Relaxed point defects in Ba4Mg4KNa7P8O32 (P1)

Each is one defect in a periodic cell, named by the atoms that it adds and removes. Nearby atoms may have rearranged, and its site needn't be the most stable one. Unless it was free, the lattice is the bulk crystal's, which may come from another functional.

One interstitial Na atom (Ba4KMg4Na8O32P8), relaxed in r2SCAN with the lattice free:
57
Lattice="-5.3865 0.0642 7.3493 -10.689 0.0772 0.0618 -5.2776 -9.1971 -0.0043" pbc="T T T"
Ba -10.69 -9.148 0.03
Ba -2.715 -4.455 0.128
O -5.17 -6.187 0.341
O -8.379 -1.439 0.31
O -2.806 -1.568 0.377
O -10.437 -5.808 0.48
Na -9.912 -3.438 0.466
P -8.117 -1.633 1.819
P -5.235 -6.22 1.879
P -2.736 -1.393 1.892
P -10.728 -6.041 1.971
O -8.091 -3.171 2.068
Na -5.337 -2.946 2.134
Na -13.274 -7.737 2.239
O -6.763 -0.993 2.221
O -10.932 -7.553 2.268
O -6.662 -5.826 2.34
O -3.93 -0.501 2.309
O -15.615 -7.567 2.446
O -12.03 -5.318 2.397
O -12.135 -0.582 2.407
O -14.887 -5.155 2.516
Na -8.041 -7.686 2.599
O -13.504 -2.686 2.689
O -9.23 -0.977 2.67
O -9.536 -5.575 2.827
Na -11.001 -2.767 2.952
Mg -10.684 -9.131 3.585
Mg -7.977 -4.574 3.599
Mg -10.701 0.074 3.746
Mg -13.38 -4.522 3.767
O -6.249 -3.684 4.08
O -4.984 -1.551 4.642
O -12.158 -8.599 4.914
O -17.538 -8.218 4.935
O -13.254 -6.316 4.884
Na -10.527 -6.042 4.942
O -9.349 -8.098 5.007
O -11.774 -3.936 5.008
O -14.643 -8.426 5.121
K -15.985 -6.018 5.103
O -9.305 -3.467 5.09
O -10.973 -1.57 5.089
O -7.948 -6.019 5.169
P -16.05 -2.886 5.154
Na -8.024 -1.504 5.204
Na -13.413 -1.381 5.184
O -14.716 -3.684 5.358
P -13.309 -7.743 5.484
P -18.706 -7.448 5.619
P -10.687 -3.001 5.613
O -16.845 -2.756 6.453
O -13.19 -7.65 7.011
O -18.597 -7.593 7.139
O -10.763 -3.048 7.14
Ba -12.934 -4.965 7.288
Ba -5.434 0.037 7.33
